Relaxed structures: Al0.1875Ga0.8125As/In0.125Ga0.875As0.6875Sb0.3125 on GaAs(001)

Each layer is strained to the substrate's lattice, and an alloy is one quasirandom cell.

A superlattice of the two layers (Al4As42Ga41In3Sb6), relaxed in r2SCAN:
96
Lattice="7.9917 0 0 0 7.9917 0 0 0 35.0495" pbc="T T T"
Ga 3.995 7.973 0.62
Ga 3.992 4.015 0.651
Ga 7.989 4.081 0.671
Al 7.987 7.878 0.688
As 2.001 4.021 2.083
As 5.984 4.022 2.082
As 2.011 7.965 2.074
As 5.975 7.963 2.077
Ga 1.996 1.997 3.478
Ga 5.992 1.997 3.477
Ga 2.016 5.994 3.528
Ga 5.971 5.993 3.53
As 3.994 1.999 4.911
As 7.99 1.997 4.907
As 7.99 5.995 4.927
As 3.993 5.992 4.962
Al 7.99 0.005 6.334
Al 7.991 3.992 6.336
Ga 3.994 0.01 6.359
Ga 3.994 3.985 6.361
As 1.988 0.005 7.766
As 6.001 0.005 7.765
As 1.99 3.991 7.77
As 5.999 3.991 7.769
Ga 1.995 1.997 9.195
Ga 5.995 1.997 9.195
Ga 1.996 5.996 9.189
Ga 5.995 5.996 9.189
As -0.001 1.995 10.62
As 3.995 1.989 10.606
As -0.001 5.997 10.621
As 3.996 6.005 10.604
Al 0.001 0.004 12.045
Ga 3.996 0.001 12.045
Ga -0.001 3.993 12.038
Ga 3.997 3.997 12
As 2.02 3.992 13.433
As 5.972 3.992 13.437
As 1.997 0.006 13.469
As 5.996 0.007 13.467
Ga 2.023 2.015 14.884
Ga 5.971 2.013 14.886
Ga 2.011 5.978 14.863
Ga 5.984 5.982 14.863
As 0.001 5.912 16.246
As 0.003 2.085 16.26
As 3.998 5.995 16.299
As 3.996 1.991 16.356
Ga 4.004 4.024 17.742
Ga 7.989 4.005 17.758
In 0.011 7.989 17.79
Ga 3.992 7.955 17.768
As 2.014 4.031 19.172
As 5.985 4.017 19.192
As 2.106 7.955 19.311
As 5.894 7.959 19.285
Ga 2.094 2.043 20.584
Ga 5.916 2.011 20.601
Ga 2.019 5.943 20.73
Ga 5.975 5.967 20.709
Sb 0.02 2.007 22.12
As 3.996 2.04 22.078
As 7.981 5.948 22.154
As 4.009 5.957 22.176
Ga 3.976 0.048 23.49
Ga 4.053 3.951 23.594
Ga 0.044 7.891 23.613
Ga 7.93 4.054 23.716
Sb 5.968 0.095 25.121
As 5.946 3.893 25.114
Sb 2.049 0.013 25.242
Sb 2.048 3.996 25.233
In 5.866 5.898 26.717
Ga 5.972 2.091 26.789
Ga 2.152 5.992 26.845
Ga 2.003 2.021 26.904
As 4.013 2.017 28.331
As 7.955 2.115 28.255
Sb 0.064 5.917 28.324
As 3.954 5.988 28.439
Ga 3.998 0.017 29.808
Ga 3.979 3.988 29.824
In 7.969 0.124 29.91
Ga 0.007 3.909 29.917
As 2.03 3.967 31.313
As 5.953 3.988 31.29
As 2.117 0.019 31.367
As 5.855 0.004 31.385
Ga 5.86 2.021 32.742
Ga 2.124 2.009 32.76
Ga 2.016 5.976 32.761
Ga 5.964 5.969 32.774
Sb 7.984 1.987 34.212
As 3.987 5.973 34.232
As 7.989 5.991 34.19
As 3.997 2.018 34.294
